Relaxed crystal structures

Fe4Ir (I4/mmm), relaxed in r2SCAN:
{"group": "I4/mmm", "cell": {"a": 2.914, "c": 14.713}, "sites": [["Ir", "2a", 0, 0, 0], ["Fe", "4e", 0, 0, 0.3944], ["Fe", "4e", 0, 0, 0.2023]]}

ReFe4 (I4/mmm), relaxed in r2SCAN:
{"group": "I4/mmm", "cell": {"a": 2.888, "c": 14.618}, "sites": [["Re", "2a", 0, 0, 0], ["Fe", "4e", 0, 0, 0.3948], ["Fe", "4e", 0, 0, 0.2012]]}

Fe4Os (I4/mmm), relaxed in r2SCAN:
{"group": "I4/mmm", "cell": {"a": 2.938, "c": 14.181}, "sites": [["Fe", "4e", 0, 0, 0.2023], ["Fe", "4e", 0, 0, 0.3961], ["Os", "2a", 0, 0, 0]]}

TaFe4 (I4/mmm), relaxed in r2SCAN:
{"group": "I4/mmm", "cell": {"a": 2.97, "c": 14.544}, "sites": [["Ta", "2a", 0, 0, 0], ["Fe", "4e", 0, 0, 0.3922], ["Fe", "4e", 0, 0, 0.2011]]}

Fe4Sb (I4/mmm), relaxed in r2SCAN:
{"group": "I4/mmm", "cell": {"a": 3.203, "c": 13.642}, "sites": [["Sb", "2a", 0, 0, 0], ["Fe", "4e", 0, 0, 0.3851], ["Fe", "4e", 0, 0, 0.2018]]}

Fe4N (P-4m2), relaxed in r2SCAN:
{"group": "P-4m2", "cell": {"a": 2.78, "c": 7.197}, "sites": [["N", "1a", 0, 0, 0], ["Fe", "2g", 0, 0.5, 0.1751], ["Fe", "2g", 0, 0.5, 0.6025]]}

Fe4N (R-3m), relaxed in r2SCAN:
{"group": "R-3m", "cell": {"a": 2.73, "c": 25.292}, "sites": [["N", "3a", 0, 0, 0], ["Fe", "6c", 0, 0, 0.3814], ["Fe", "6c", 0, 0, 0.1283]]}

Fe4Os (Fmmm), relaxed in r2SCAN:
{"group": "Fmmm", "cell": {"a": 2.871, "b": 4.26, "c": 20.441}, "sites": [["Os", "4a", 0, 0, 0], ["Fe", "8i", 0, 0, 0.2011], ["Fe", "8i", 0, 0, 0.3961]]}

ReFe4 (Fmmm), relaxed in r2SCAN:
{"group": "Fmmm", "cell": {"a": 2.986, "b": 4.16, "c": 20.174}, "sites": [["Re", "4a", 0, 0, 0], ["Fe", "8i", 0, 0, 0.2017], ["Fe", "8i", 0, 0, 0.3959]]}

WFe4 (Fmmm), relaxed in r2SCAN:
{"group": "Fmmm", "cell": {"a": 3.039, "b": 4.141, "c": 20.207}, "sites": [["W", "4a", 0, 0, 0], ["Fe", "8i", 0, 0, 0.2023], ["Fe", "8i", 0, 0, 0.3939]]}

Fe4Os (Fmmm), relaxed in OFR2:
{"group": "Fmmm", "cell": {"a": 2.831, "b": 4.217, "c": 20.254}, "sites": [["Os", "4a", 0, 0, 0], ["Fe", "8i", 0, 0, 0.2014], ["Fe", "8i", 0, 0, 0.3953]]}
